Relaxed point defects in Ga2S3 (P61)

Each is one defect in a periodic cell, named by the atoms that it adds and removes. Nearby atoms may have rearranged, and its site needn't be the most stable one. Unless it was free, the lattice is the bulk crystal's, which may come from another functional.

Cl in place of one S atom (ClGa36S53, charge +1), relaxed in r2SCAN:
90
Lattice="9.7198 5.6117 0 0 11.2234 0 0 0 18.1397" pbc="T T T"
Ga 2.2 7.47 0.029
Ga 8.668 7.475 0.023
Ga 5.433 13.076 0.027
S 4.224 3.732 0.668
S 0.992 5.617 0.704
S 7.471 5.619 0.712
S 0.984 9.345 0.669
S 7.461 9.348 0.663
S 4.232 11.226 0.712
S 1.012 1.885 0.794
S 4.259 7.509 0.808
S 7.502 13.099 0.791
Ga 4.296 3.569 2.979
Ga 1.081 5.636 3.031
Ga 7.572 5.639 3.037
Ga 1.058 9.17 2.979
Ga 7.526 9.17 2.977
Ga 4.334 11.251 3.036
S 2.105 3.681 3.721
S 5.34 5.535 3.692
S 5.342 9.289 3.729
S 2.1 11.135 3.692
S 8.568 11.138 3.689
S 8.59 14.904 3.728
S 2.079 7.423 3.844
S 8.565 7.433 3.844
S 5.322 13.047 3.845
Ga 2.139 3.8 6.033
Ga 5.533 5.526 5.998
Ga 5.371 9.419 6.04
Ga 2.297 11.127 5.997
Ga 8.77 11.134 5.993
Ga 8.619 15.025 6.038
S 1.128 1.802 6.705
S 4.339 3.682 6.749
S 4.366 7.424 6.71
S 7.598 13.03 6.705
S 1.097 9.29 6.754
S 7.575 9.293 6.76
S 1.063 5.527 6.882
S 7.548 5.53 6.887
S 4.308 11.148 6.893
Ga 1.26 1.944 8.996
Ga 4.482 7.553 9.01
Ga 7.697 13.193 8.999
Ga 4.262 3.765 9.056
Ga 1.024 9.37 9.063
Ga 7.488 9.368 9.059
S 2.264 7.509 9.734
S 8.734 7.487 9.706
S 5.481 13.111 9.717
S 5.475 5.604 9.773
S 2.224 11.216 9.783
S 8.7 11.222 9.763
S 2.232 3.691 9.914
S 5.483 9.291 9.948
S 8.718 14.904 9.935
Ga 8.749 7.477 11.969
Ga 2.194 7.698 12.032
Ga 8.715 11.404 12.033
Ga 5.364 13.291 12.011
Ga 5.32 5.603 12.073
Ga 2.147 11.19 12.096
S 1.123 1.938 12.816
S 1.152 5.703 12.757
S 7.563 5.718 12.774
S 4.358 7.558 12.821
Cl 7.765 9.414 12.799
S 4.367 11.324 12.761
S 7.542 13.162 12.825
S 1.143 9.413 12.924
S 4.4 3.808 12.951
Ga 0.942 5.703 15.097
Ga 7.408 5.694 15.108
Ga 4.31 7.43 15.149
Ga 4.173 11.31 15.082
Ga 1.076 1.803 15.168
Ga 7.552 13.038 15.168
S 2.099 3.801 15.785
S 2.103 7.546 15.835
S 8.586 7.547 15.817
S 5.348 9.417 15.772
S 8.593 11.214 15.839
S 5.35 13.151 15.837
S 8.585 15.022 15.792
S 5.375 5.67 15.938
S 2.143 11.263 15.926
Ga 2.001 3.671 18.11
Ga 5.24 9.288 18.096
Ga 8.479 14.896 18.118

Cl in place of one S atom (ClGa36S53, charge -1), loosely relaxed in r2SCAN:
90
Lattice="9.7198 5.6117 0 0 11.2234 0 0 0 18.1397" pbc="T T T"
Ga 8.69 7.449 0.012
Ga 5.196 9.285 0.001
S 0.969 9.344 0.642
S 4.233 3.728 0.661
S 1.009 5.626 0.701
S 7.487 5.601 0.693
S 7.436 9.318 0.669
S 4.231 11.254 0.732
S 7.493 13.141 0.821
S 0.996 1.954 0.878
S 4.22 7.519 0.873
Ga 1.046 9.182 2.949
Ga 4.296 3.572 2.968
Ga 1.09 5.642 3.017
Ga 7.567 5.624 3.008
Ga 7.521 9.168 2.966
Ga 4.322 11.271 3.041
S 2.114 3.694 3.728
S 5.34 5.527 3.696
S 5.333 9.31 3.724
S 2.089 11.141 3.694
S 8.571 11.135 3.654
S 8.589 14.911 3.723
S 8.535 7.42 3.842
S 2.044 7.443 3.857
S 5.3 13.058 3.874
Ga 5.519 5.531 6.015
Ga 5.362 9.422 6.037
Ga 2.267 11.149 6.012
Ga 8.753 11.16 5.966
Ga 8.618 15.03 6.041
Ga 2.139 3.8 6.05
S 1.108 1.822 6.725
S 4.369 7.434 6.729
S 7.573 9.302 6.684
S 7.581 13.05 6.663
S 4.33 3.699 6.779
S 1.067 5.563 6.815
S 1.091 9.311 6.763
S 7.552 5.554 6.855
S 4.294 11.158 6.874
Ga 7.529 9.41 8.994
Ga 7.696 13.176 8.99
Ga 1.157 1.972 9.056
Ga 4.253 3.765 9.119
Ga 4.481 7.583 9.057
Ga 1.004 9.397 9.099
S 8.727 11.251 9.626
S 2.254 7.549 9.742
S 5.481 13.103 9.712
S 5.456 5.62 9.778
S 8.667 7.548 9.77
S 2.181 11.26 9.798
S 2.188 3.736 9.89
S 5.505 9.352 9.892
S 8.66 14.956 9.86
Ga 8.837 10.73 11.968
Ga 5.518 13.203 12.035
Ga 5.501 5.583 12.124
Ga 2.184 7.687 12.067
Ga 8.64 8.206 12.079
Ga 2.06 11.249 12.128
S 7.719 5.761 12.675
S 7.659 12.759 12.744
S 1.285 5.705 12.766
S 4.347 7.515 12.791
S 4.301 11.32 12.77
S 1.087 1.988 12.861
S 4.536 3.75 12.908
S 1.103 9.421 12.899
Cl 6.977 8.896 13.423
Ga 7.453 5.705 14.94
Ga 1.02 5.707 15.038
Ga 7.623 12.94 15.039
Ga 1.115 1.838 15.149
Ga 4.378 7.452 15.092
Ga 4.165 11.343 15.073
S 8.574 14.988 15.714
S 2.176 3.812 15.798
S 2.169 7.551 15.825
S 5.425 13.136 15.812
S 5.463 5.72 15.911
S 8.654 7.493 15.865
S 5.277 9.459 15.867
S 8.722 11.238 15.922
S 2.168 11.323 15.985
Ga 8.472 14.879 18.017
Ga 2.007 3.678 18.086
Ga 2.203 7.476 18.132
Ga 5.457 13.077 18.126

Cl in place of one S atom (ClGa36S53, charge -3), loosely relaxed in r2SCAN:
90
Lattice="9.7198 5.6117 0 0 11.2234 0 0 0 18.1397" pbc="T T T"
Ga 2.229 7.472 0.004
Ga 5.42 13.071 0.01
Ga 8.433 14.77 0.053
S 4.176 3.695 0.647
S 1.034 5.627 0.702
S 0.969 9.297 0.707
S 7.454 9.252 0.669
S 4.205 11.225 0.738
S 4.27 7.511 0.829
S 7.473 5.484 0.868
S 7.425 13.003 0.917
S 0.831 2.029 0.953
Ga 4.289 3.543 2.928
Ga 7.549 9.106 2.937
Ga 1.093 5.614 2.993
Ga 1.077 9.128 2.98
Ga 4.349 11.232 3.042
Ga 7.587 5.584 3.092
S 2.113 3.668 3.721
S 5.33 5.475 3.717
S 2.094 11.107 3.67
S 8.599 11.068 3.706
S 5.378 9.304 3.767
S 8.624 14.862 3.788
S 2.079 7.385 3.872
S 5.267 13.045 3.889
S 8.452 7.399 4.002
Ga 2.151 3.791 6.023
Ga 5.51 5.496 6.006
Ga 2.287 11.141 5.964
Ga 8.75 11.075 6.021
Ga 5.423 9.409 6.103
Ga 8.632 14.998 6.075
S 1.118 1.809 6.657
S 4.345 7.398 6.672
S 7.602 13.026 6.69
S 4.327 3.669 6.794
S 1.083 5.526 6.849
S 1.123 9.296 6.753
S 4.314 11.2 6.787
S 7.531 5.505 6.88
S 7.551 9.368 6.92
Ga 1.166 1.958 8.968
Ga 4.409 7.534 8.986
Ga 7.725 13.24 8.988
Ga 4.245 3.778 9.12
Ga 1.031 9.388 9.077
Ga 7.5 9.445 9.495
S 8.717 7.457 9.64
S 5.244 9.441 9.632
S 2.265 11.247 9.665
S 8.835 11.395 9.694
S 5.403 5.643 9.777
S 2.203 7.516 9.774
S 5.526 13.157 9.773
S 8.684 15.038 9.821
S 2.188 3.674 9.904
S 7.452 9.514 11.955
Ga 2.195 11.275 11.962
Ga 8.712 11.367 12.027
Ga 8.636 7.545 12.059
Ga 2.22 7.675 12.115
Ga 5.459 13.339 12.105
Ga 5.484 5.638 12.179
S 7.646 5.631 12.628
S 1.107 1.84 12.813
S 1.146 5.733 12.825
S 4.382 7.587 12.849
S 1.161 9.502 12.838
S 4.387 11.356 12.757
S 4.348 3.853 12.853
S 7.624 13.202 12.883
Cl 8.249 8.509 14.602
Ga 0.515 0.482 14.738
Ga 4.175 11.342 15.084
Ga 1.056 5.644 15.214
Ga 4.488 7.419 15.209
Ga 7.639 13.077 15.26
Ga 8.021 6.525 15.693
S 2.124 3.775 15.787
S 5.845 5.791 15.756
S 2.239 7.559 15.831
S 5.367 9.476 15.832
S 5.394 13.159 15.835
S 8.698 11.3 15.966
S 8.556 14.988 15.972
S 2.257 11.378 16.105
Ga 8.641 7.305 17.932
Ga 1.914 3.605 17.99
Ga 5.256 9.3 18.132

Cl in place of one S atom (ClGa36S53, charge -2, atomic moments summing to 0.7 μB), loosely relaxed in r2SCAN:
90
Lattice="9.7198 5.6117 0 0 11.2234 0 0 0 18.1397" pbc="T T T"
Ga 5.177 9.287 0.043
S 0.97 9.342 0.645
S 4.218 3.733 0.657
S 0.999 5.638 0.689
S 7.487 5.611 0.706
S 7.432 9.316 0.669
S 4.227 11.271 0.748
S 7.475 13.157 0.836
S 0.981 1.975 0.898
S 4.188 7.53 0.915
Ga 1.063 9.175 2.945
Ga 4.299 3.576 2.961
Ga 1.095 5.643 3.001
Ga 7.574 5.628 3.017
Ga 7.536 9.171 2.962
Ga 4.344 11.271 3.047
S 8.583 11.138 3.645
S 2.123 3.701 3.716
S 5.346 5.527 3.696
S 5.351 9.309 3.728
S 2.112 11.128 3.686
S 8.609 14.919 3.726
S 8.543 7.424 3.846
S 2.039 7.435 3.871
S 5.299 13.067 3.883
Ga 2.157 3.795 6.042
Ga 5.528 5.522 6.019
Ga 5.39 9.408 6.048
Ga 2.293 11.13 6.001
Ga 8.763 11.167 5.964
Ga 8.635 15.024 6.053
S 1.155 1.806 6.668
S 4.387 7.425 6.734
S 7.598 9.303 6.653
S 7.588 13.049 6.66
S 4.342 3.697 6.783
S 1.082 5.559 6.803
S 7.562 5.551 6.844
S 1.107 9.308 6.776
S 4.317 11.146 6.869
Ga 1.164 1.925 9.009
Ga 7.6 9.343 8.98
Ga 7.701 13.117 9.002
Ga 4.248 3.751 9.135
Ga 4.499 7.566 9.071
Ga 1.021 9.389 9.124
S 8.696 7.426 9.568
S 8.719 11.214 9.64
S 2.271 7.536 9.745
S 5.477 13.103 9.741
S 2.163 3.712 9.837
S 5.449 5.601 9.806
S 2.219 11.237 9.8
S 8.663 14.923 9.84
S 5.56 9.323 9.873
Ga 8.542 8.119 12.044
Ga 2.164 7.636 12.084
Ga 8.625 10.702 12.099
Ga 2.119 11.229 12.149
Ga 5.476 13.255 12.081
Ga 5.436 5.55 12.17
S 7.643 5.685 12.711
S 1.135 1.93 12.849
S 1.23 5.688 12.764
S 4.336 7.513 12.794
S 4.372 11.29 12.781
S 7.62 12.985 12.765
S 4.344 3.755 12.862
S 1.118 9.407 12.887
Cl 6.905 8.91 13.552
Ga 0.996 5.731 15.016
Ga 7.43 5.727 14.958
Ga 7.61 13.01 15.031
Ga 1.143 1.816 15.102
Ga 4.395 7.484 15.09
Ga 4.181 11.343 15.076
S 2.139 3.823 15.795
S 2.17 7.563 15.815
S 5.412 13.161 15.815
S 8.573 15.027 15.753
S 5.445 5.745 15.935
S 8.679 7.491 15.859
S 5.27 9.472 15.927
S 8.696 11.293 15.914
S 2.195 11.335 16.015
Ga 8.469 14.889 18.037
Ga 1.989 3.682 18.07
Ga 2.201 7.477 18.107
Ga 8.692 7.451 18.135
Ga 5.449 13.088 18.119

Cl in place of one S atom (ClGa36S53, atomic moments summing to 0.7 μB), loosely relaxed in r2SCAN:
90
Lattice="9.7198 5.6117 0 0 11.2234 0 0 0 18.1397" pbc="T T T"
Ga 2.211 7.476 0.013
Ga 8.672 7.471 0.005
Ga 5.437 13.104 0.014
S 4.214 3.749 0.666
S 0.994 5.633 0.696
S 7.478 5.622 0.723
S 0.994 9.348 0.678
S 7.465 9.35 0.66
S 4.249 11.244 0.714
S 0.999 1.921 0.815
S 4.256 7.532 0.828
S 7.498 13.111 0.799
Ga 4.292 3.572 2.975
Ga 1.081 5.635 3.026
Ga 7.58 5.639 3.046
Ga 1.064 9.171 2.983
Ga 7.535 9.175 2.973
Ga 4.341 11.255 3.038
S 2.109 3.685 3.726
S 5.344 5.53 3.691
S 5.356 9.302 3.738
S 2.106 11.136 3.692
S 8.574 11.136 3.694
S 8.6 14.909 3.741
S 2.08 7.42 3.844
S 5.318 13.055 3.85
S 8.561 7.437 3.853
Ga 2.141 3.795 6.047
Ga 5.528 5.518 6.002
Ga 2.296 11.124 6
Ga 8.767 11.129 6.011
Ga 5.387 9.406 6.061
Ga 8.616 15.005 6.064
S 1.126 1.795 6.698
S 4.363 7.413 6.706
S 7.589 13.017 6.709
S 4.34 3.681 6.755
S 1.105 9.287 6.752
S 7.587 9.283 6.761
S 1.073 5.535 6.87
S 7.55 5.533 6.866
S 4.317 11.152 6.872
Ga 1.243 1.928 9.003
Ga 4.479 7.55 9.014
Ga 7.706 13.129 9.025
Ga 4.249 3.76 9.077
Ga 1.036 9.352 9.074
Ga 7.514 9.389 9.085
S 2.267 7.495 9.734
S 8.723 7.457 9.693
S 5.462 5.606 9.784
S 2.239 11.208 9.772
S 8.691 11.212 9.799
S 5.476 13.132 9.75
S 2.192 3.707 9.873
S 5.462 9.319 9.883
S 8.706 14.912 9.871
Ga 8.675 7.327 11.973
Ga 2.236 7.672 12.046
Ga 5.331 5.578 12.11
Ga 2.189 11.193 12.091
Ga 5.39 13.364 12.061
Ga 8.56 11.337 12.244
S 1.209 5.74 12.749
S 1.08 1.896 12.79
S 7.586 5.488 12.772
S 4.429 7.582 12.804
Cl 7.531 9.004 12.837
S 4.406 11.36 12.772
S 7.541 13.426 12.827
S 4.235 3.833 12.873
S 1.205 9.414 12.926
Ga 0.973 5.745 15.029
Ga 1.075 1.824 15.131
Ga 7.429 5.673 15.091
Ga 4.352 7.455 15.119
Ga 4.185 11.354 15.08
Ga 7.559 13.106 15.102
S 8.593 11.246 15.723
S 2.089 3.819 15.773
S 8.593 7.542 15.816
S 2.144 7.564 15.833
S 5.354 9.455 15.784
S 5.364 13.193 15.837
S 8.62 15.039 15.83
S 5.4 5.697 15.941
S 2.161 11.315 15.944
Ga 1.991 3.684 18.08
Ga 5.242 9.299 18.093
Ga 8.489 14.902 18.131

Cl in place of one S atom (ClGa36S53, charge +1), relaxed in HSE06:
90
Lattice="9.7198 5.6117 0 0 11.2234 0 0 0 18.1397" pbc="T T T"
Ga 2.196 7.475 0.029
Ga 8.672 7.483 0.029
Ga 5.433 13.086 0.027
S 4.214 3.73 0.678
S 0.993 5.623 0.704
S 7.476 5.626 0.709
S 0.976 9.342 0.676
S 7.451 9.346 0.672
S 4.234 11.235 0.708
S 1.012 1.893 0.797
S 4.252 7.513 0.81
S 7.499 13.109 0.788
Ga 4.288 3.561 2.984
Ga 1.085 5.64 3.027
Ga 7.569 5.644 3.033
Ga 1.05 9.17 2.983
Ga 7.526 9.172 2.98
Ga 4.329 11.253 3.03
S 2.102 3.688 3.73
S 5.338 5.526 3.689
S 5.346 9.301 3.735
S 2.099 11.132 3.689
S 8.576 11.135 3.688
S 8.585 14.914 3.731
S 2.076 7.426 3.844
S 8.558 7.434 3.842
S 5.319 13.042 3.842
Ga 2.134 3.8 6.042
Ga 5.531 5.52 5.991
Ga 5.373 9.41 6.047
Ga 2.295 11.123 5.991
Ga 8.775 11.134 5.989
Ga 8.615 15.024 6.044
S 1.131 1.798 6.706
S 4.334 3.684 6.743
S 4.371 7.415 6.718
S 1.095 9.29 6.749
S 7.601 13.026 6.701
S 7.579 9.296 6.757
S 1.062 5.528 6.88
S 7.542 5.527 6.881
S 4.305 11.139 6.882
Ga 1.272 1.937 8.997
Ga 4.26 3.762 9.049
Ga 4.48 7.555 9.016
Ga 7.699 13.194 8.993
Ga 1.025 9.36 9.057
Ga 7.487 9.368 9.054
S 2.262 7.503 9.733
S 8.746 7.498 9.707
S 5.485 13.117 9.718
S 5.466 5.601 9.77
S 2.224 11.204 9.774
S 8.696 11.223 9.76
S 2.236 3.687 9.91
S 5.485 9.288 9.944
S 8.724 14.894 9.933
Ga 8.754 7.467 11.971
Ga 2.197 7.697 12.028
Ga 8.717 11.41 12.027
Ga 5.372 13.29 12.009
Ga 5.322 5.594 12.069
Ga 2.144 11.187 12.087
S 1.126 1.933 12.82
S 1.149 5.706 12.758
S 7.56 5.716 12.781
S 4.357 7.545 12.82
Cl 7.781 9.412 12.788
S 4.357 11.332 12.759
S 7.545 13.157 12.835
S 4.403 3.802 12.945
S 1.148 9.411 12.919
Ga 0.944 5.703 15.097
Ga 7.409 5.695 15.114
Ga 4.173 11.321 15.078
Ga 1.081 1.809 15.174
Ga 4.314 7.425 15.151
Ga 7.554 13.039 15.18
S 2.101 3.804 15.787
S 2.109 7.542 15.837
S 8.594 7.54 15.828
S 5.331 9.421 15.781
S 8.601 11.222 15.844
S 5.352 13.155 15.839
S 8.585 15.025 15.794
S 5.378 5.67 15.94
S 2.146 11.27 15.926
Ga 1.996 3.677 18.11
Ga 5.232 9.29 18.103
Ga 8.477 14.902 18.116

Cl in place of one S atom (ClGa36S53, atomic moments summing to 0.7 μB), relaxed in HSE06:
90
Lattice="9.7198 5.6117 0 0 11.2234 0 0 0 18.1397" pbc="T T T"
Ga 2.213 7.481 0.016
Ga 8.675 7.475 0.009
Ga 5.442 13.098 0.015
S 4.209 3.735 0.669
S 1.001 5.635 0.697
S 7.481 5.627 0.72
S 0.982 9.343 0.68
S 7.459 9.345 0.662
S 4.244 11.247 0.711
S 1.002 1.921 0.813
S 4.257 7.536 0.826
S 7.498 13.117 0.802
Ga 4.285 3.567 2.974
Ga 1.085 5.638 3.024
Ga 7.575 5.642 3.043
Ga 1.058 9.17 2.984
Ga 7.533 9.175 2.971
Ga 4.338 11.256 3.032
S 2.106 3.691 3.73
S 5.341 5.523 3.687
S 5.357 9.308 3.736
S 2.108 11.13 3.687
S 8.58 11.132 3.687
S 8.597 14.917 3.74
S 2.081 7.423 3.839
S 8.558 7.438 3.845
S 5.317 13.053 3.841
Ga 5.528 5.513 5.995
Ga 2.295 11.121 5.994
Ga 8.765 11.13 6.003
Ga 2.136 3.796 6.052
Ga 5.387 9.403 6.06
Ga 8.618 15.008 6.065
S 1.133 1.792 6.704
S 4.374 7.41 6.715
S 7.595 13.021 6.705
S 4.335 3.684 6.756
S 1.104 9.288 6.753
S 7.585 9.288 6.76
S 1.068 5.538 6.86
S 7.547 5.533 6.86
S 4.313 11.147 6.864
Ga 1.245 1.927 9.01
Ga 4.484 7.55 9.023
Ga 7.712 13.133 9.021
Ga 4.258 3.754 9.078
Ga 1.038 9.346 9.075
Ga 7.509 9.395 9.083
S 2.276 7.499 9.744
S 8.727 7.47 9.701
S 5.46 5.602 9.789
S 2.236 11.205 9.77
S 8.69 11.215 9.789
S 5.49 13.135 9.761
S 2.204 3.703 9.873
S 5.462 9.322 9.886
S 8.709 14.911 9.87
Ga 8.675 7.331 11.981
Ga 5.329 5.581 12.112
Ga 2.239 7.674 12.054
Ga 2.185 11.199 12.087
Ga 5.398 13.364 12.068
Ga 8.566 11.332 12.234
S 1.213 5.737 12.742
S 1.08 1.899 12.795
S 7.583 5.489 12.765
S 4.428 7.582 12.811
S 4.399 11.365 12.77
S 7.548 13.418 12.833
S 4.241 3.832 12.869
Cl 7.527 8.982 12.86
S 1.212 9.419 12.923
Ga 0.971 5.749 15.018
Ga 1.082 1.824 15.136
Ga 7.425 5.679 15.081
Ga 4.347 7.448 15.124
Ga 4.184 11.349 15.075
Ga 7.552 13.107 15.108
S 8.6 11.261 15.727
S 2.081 3.824 15.775
S 8.6 7.532 15.821
S 2.142 7.559 15.838
S 5.342 9.449 15.791
S 5.359 13.184 15.84
S 8.609 15.046 15.825
S 5.401 5.696 15.938
S 2.164 11.312 15.938
Ga 1.988 3.684 18.083
Ga 5.237 9.303 18.099
Ga 8.482 14.905 18.125

Cl in place of one S atom (ClGa36S53, charge -1), loosely relaxed in HSE06:
90
Lattice="9.7198 5.6117 0 0 11.2234 0 0 0 18.1397" pbc="T T T"
Ga 2.21 7.477 0.009
S 4.212 3.705 0.664
S 1.01 5.627 0.7
S 7.49 5.578 0.718
S 0.964 9.33 0.669
S 7.45 9.297 0.66
S 4.234 11.231 0.71
S 7.464 13.09 0.841
S 0.986 1.937 0.875
S 4.232 7.537 0.869
Ga 4.294 3.561 2.967
Ga 1.099 5.645 3.014
Ga 7.576 5.632 3.02
Ga 1.057 9.176 2.966
Ga 7.53 9.166 2.956
Ga 4.334 11.259 3.02
S 2.119 3.704 3.737
S 5.35 5.513 3.702
S 5.351 9.313 3.732
S 2.106 11.135 3.687
S 8.584 11.134 3.654
S 8.604 14.922 3.74
S 2.066 7.436 3.854
S 8.537 7.429 3.852
S 5.3 13.047 3.863
Ga 5.529 5.536 6.014
Ga 5.377 9.424 6.049
Ga 2.286 11.158 5.997
Ga 8.759 11.18 5.96
Ga 2.142 3.819 6.06
Ga 8.629 15.053 6.053
S 1.118 1.83 6.71
S 7.588 9.33 6.704
S 7.586 13.078 6.657
S 4.332 3.718 6.783
S 1.068 5.584 6.81
S 4.396 7.438 6.75
S 1.104 9.33 6.762
S 7.557 5.573 6.86
S 4.306 11.168 6.862
Ga 1.16 2.007 9.028
Ga 7.541 9.456 9.01
Ga 7.686 13.245 8.976
Ga 4.256 3.806 9.123
Ga 4.522 7.583 9.078
Ga 1.024 9.413 9.091
S 8.729 11.332 9.625
S 5.482 13.139 9.703
S 2.168 3.789 9.826
S 5.456 5.625 9.832
S 2.292 7.592 9.769
S 8.706 7.636 9.841
S 2.178 11.297 9.777
S 8.679 15.007 9.84
S 5.507 9.394 9.862
Ga 8.916 8.614 11.975
Ga 8.852 11.037 11.96
Ga 5.435 13.216 12.035
Ga 2.247 7.76 12.087
Ga 2.049 11.277 12.098
Ga 5.457 5.45 12.217
S 4.298 11.291 12.737
S 4.255 3.677 12.805
S 7.607 5.31 12.774
S 1.283 5.803 12.766
S 4.382 7.457 12.829
S 7.606 12.872 12.764
S 1.109 2.01 12.869
S 1.106 9.459 12.888
Cl 7.133 8.556 13.236
Ga 7.367 5.566 14.955
Ga 4.155 11.31 15.043
Ga 1.01 5.711 15.054
Ga 4.364 7.409 15.125
Ga 7.611 12.934 15.088
Ga 1.063 1.813 15.156
S 2.128 3.793 15.798
S 2.152 7.55 15.843
S 5.311 9.431 15.811
S 8.678 11.15 15.825
S 5.404 13.109 15.797
S 8.57 14.929 15.805
S 8.608 7.397 15.859
S 5.415 5.694 16.003
S 2.161 11.305 15.959
Ga 1.985 3.666 18.089
Ga 8.687 7.416 18.134
Ga 5.225 9.278 18.101
Ga 5.44 13.064 18.116
Ga 8.463 14.836 18.09

Cl in place of one S atom (ClGa36S53, charge -3), relaxed in HSE06:
90
Lattice="9.7198 5.6117 0 0 11.2234 0 0 0 18.1397" pbc="T T T"
Ga 2.26 7.455 -0.001
S 4.242 3.638 0.638
S 7.459 9.323 0.641
S 1.109 5.579 0.723
S 7.527 5.617 0.684
S 0.987 9.272 0.67
S 4.26 11.207 0.712
S 0.954 1.927 0.883
S 4.264 7.504 0.911
S 7.456 13.253 0.937
Ga 4.331 3.495 2.926
Ga 1.071 9.101 2.939
Ga 7.557 9.125 2.926
Ga 1.145 5.578 3.015
Ga 7.607 5.595 2.974
Ga 4.344 11.196 3.008
S 5.372 5.445 3.648
S 8.618 11.078 3.613
S 2.161 3.641 3.716
S 5.37 9.254 3.691
S 2.123 11.053 3.668
S 8.63 14.889 3.726
S 8.547 7.387 3.834
S 2.064 7.38 3.882
S 5.29 12.982 3.874
Ga 8.749 11.08 5.931
Ga 2.167 3.738 6.042
Ga 5.521 5.458 5.966
Ga 5.384 9.328 6.013
Ga 2.303 11.071 5.979
Ga 8.632 14.965 6.053
S 1.17 1.745 6.631
S 7.579 9.231 6.601
S 7.567 12.973 6.588
S 4.372 7.349 6.689
S 4.344 3.655 6.771
S 1.058 5.49 6.784
S 7.555 5.514 6.779
S 1.106 9.258 6.775
S 4.323 11.069 6.837
Ga 7.629 12.979 8.915
Ga 1.116 1.906 8.983
Ga 4.462 7.507 9.037
Ga 7.573 9.28 8.958
Ga 4.223 3.722 9.143
Ga 1.015 9.319 9.136
S 8.675 7.371 9.5
S 8.558 14.919 9.614
S 2.111 3.718 9.75
S 8.592 11.142 9.731
S 5.429 5.567 9.799
S 2.271 7.484 9.838
S 5.509 9.274 9.79
S 2.157 11.206 9.79
S 5.434 13.085 9.76
Ga 9.288 12.962 11.555
Ga 8.258 8.214 12.038
Ga 2.076 11.274 12.143
Ga 5.379 13.325 12.11
Ga 5.445 5.519 12.199
Ga 2.34 7.588 12.215
S 4.122 3.831 12.686
S 1.061 1.936 12.805
S 7.609 5.726 12.769
S 4.551 7.583 12.844
S 4.322 11.335 12.762
S 1.297 5.678 12.91
S 1.238 9.385 12.948
S 7.404 13.684 13.031
Cl 7.286 10.4 13.575
Ga 7.495 12.259 14.773
Ga 1.1 1.81 15.046
Ga 7.504 5.606 15.039
Ga 1.07 5.723 15.109
Ga 4.12 11.292 15.069
Ga 4.446 7.38 15.151
S 2.169 3.761 15.822
S 8.61 7.588 15.778
S 5.487 12.983 15.809
S 8.677 15.059 15.771
S 2.271 7.561 15.859
S 5.317 9.412 15.853
S 5.481 5.64 15.964
S 2.132 11.316 15.985
S 8.953 11.651 16.303
Ga 8.478 14.881 17.951
Ga 2.023 3.596 18.075
Ga 8.692 7.462 18.057
Ga 5.228 9.242 18.118
Ga 5.511 13.01 18.096

Cl in place of one S atom (ClGa36S53, charge -2, atomic moments summing to 0.7 μB), relaxed in HSE06:
90
Lattice="9.7198 5.6117 0 0 11.2234 0 0 0 18.1397" pbc="T T T"
Ga 8.691 7.457 0.004
Ga 5.17 9.287 0.033
S 4.215 3.723 0.662
S 1.006 5.635 0.698
S 7.49 5.615 0.709
S 0.96 9.331 0.65
S 7.42 9.316 0.67
S 4.236 11.272 0.755
S 7.471 13.163 0.848
S 0.977 1.979 0.908
S 4.19 7.535 0.922
Ga 1.054 9.172 2.947
Ga 4.297 3.572 2.958
Ga 1.101 5.645 3.005
Ga 7.574 5.632 3.016
Ga 7.535 9.171 2.959
Ga 4.341 11.274 3.052
S 8.59 11.134 3.641
S 2.128 3.707 3.72
S 5.347 5.521 3.687
S 5.352 9.317 3.728
S 2.11 11.12 3.682
S 8.608 14.927 3.731
S 8.543 7.426 3.838
S 2.046 7.438 3.864
S 5.3 13.069 3.88
Ga 2.158 3.799 6.047
Ga 5.527 5.517 6.008
Ga 5.385 9.4 6.049
Ga 2.294 11.13 5.995
Ga 8.761 11.162 5.96
Ga 8.627 15.02 6.061
S 7.592 9.302 6.639
S 1.167 1.807 6.665
S 4.388 7.416 6.733
S 7.589 13.043 6.656
S 4.343 3.699 6.774
S 1.08 5.563 6.791
S 7.559 5.554 6.83
S 1.103 9.313 6.769
S 4.316 11.142 6.856
Ga 1.162 1.936 9.01
Ga 7.608 9.341 8.969
Ga 7.711 13.112 9.001
Ga 4.257 3.743 9.128
Ga 4.509 7.561 9.07
Ga 1.028 9.378 9.118
S 8.697 7.425 9.54
S 8.734 11.209 9.626
S 2.283 7.532 9.75
S 5.492 13.107 9.749
S 2.174 3.719 9.826
S 5.445 5.593 9.809
S 2.201 11.24 9.803
S 8.669 14.922 9.825
S 5.57 9.32 9.857
Ga 8.525 8.126 12.042
Ga 2.178 7.645 12.086
Ga 8.637 10.718 12.087
Ga 5.477 13.261 12.088
Ga 5.43 5.547 12.176
Ga 2.108 11.236 12.156
S 7.63 5.682 12.719
S 1.238 5.697 12.765
S 4.352 7.521 12.793
S 4.362 11.299 12.777
S 7.62 12.995 12.769
S 1.132 1.937 12.863
S 4.33 3.754 12.851
S 1.127 9.407 12.894
Cl 6.915 8.915 13.577
Ga 0.991 5.735 15.012
Ga 7.42 5.723 14.96
Ga 7.603 13.011 15.031
Ga 1.142 1.811 15.114
Ga 4.396 7.474 15.088
Ga 4.174 11.34 15.069
S 2.124 3.825 15.805
S 2.177 7.551 15.825
S 5.407 13.149 15.819
S 8.56 15.026 15.762
S 8.677 7.478 15.872
S 5.258 9.466 15.922
S 8.699 11.305 15.915
S 5.447 5.747 15.953
S 2.201 11.34 16.027
Ga 8.46 14.89 18.04
Ga 1.987 3.678 18.077
Ga 2.204 7.474 18.115
Ga 5.453 13.087 18.118
